Relaxed point defects in AsAg3Se4 (I-42m)

Each is one defect in a periodic cell, named by the atoms that it adds and removes. Nearby atoms may have rearranged, and its site needn't be the most stable one. Unless it was free, the lattice is the bulk crystal's, which may come from another functional.

One Ag vacancy (Ag17As6Se24), relaxed in r2SCAN:
47
Lattice="3.0016 -9.0047 -5.8023 3.0016 9.0047 -5.8023 12.0062 24.0124 0" pbc="T T T"
Se 10.644 10.599 -10.286
Se 16.617 22.589 -10.239
Se 7.102 1.425 -10.034
Ag 8.961 11.962 -8.793
Ag 15.09 17.944 -8.687
Ag 11.988 15.038 -8.641
Ag 8.771 6.034 -8.531
Ag 15.288 23.956 -8.417
Se 4.456 1.994 -7.401
Se 7.56 4.055 -7.384
Se 4.325 7.584 -7.197
Se 10.357 7.698 -7.247
Se 10.295 13.623 -7.191
Se 13.633 22.325 -7.194
Se 4.4 -4.373 -7.138
Se 7.596 10.43 -7.109
Se 13.646 16.383 -7.108
Se 10.472 19.574 -7.073
Ag 5.868 0.165 -6.05
Ag 6.113 5.849 -6.006
Ag 11.978 24.025 -5.875
As 15.003 27.05 -5.864
As 3.006 -3.007 -5.759
As 3.026 8.98 -5.757
As 8.981 8.994 -5.81
Ag 11.881 12.012 -5.775
As 8.981 15.032 -5.772
Ag 5.864 11.893 -5.597
Ag 12.143 18.071 -5.53
Se 4.427 -1.546 -4.521
Se 4.345 4.418 -4.465
Se 7.593 7.585 -4.493
Se 10.336 22.407 -4.452
Se 13.686 25.606 -4.489
Se 10.34 10.313 -4.369
Se 7.52 13.736 -4.398
Se 10.487 16.215 -4.351
Se 13.948 19.582 -4.216
Ag 6.064 9.196 -3.056
Ag 12.007 20.887 -3.085
Ag 8.872 12.031 -2.969
Ag 9.155 18.002 -3.018
Ag 3.028 -0.046 -2.848
Ag 3.05 6.074 -2.813
Se 4.733 7.484 -1.389
Se 10.577 19.452 -1.358
As 6.003 11.996 -0.052
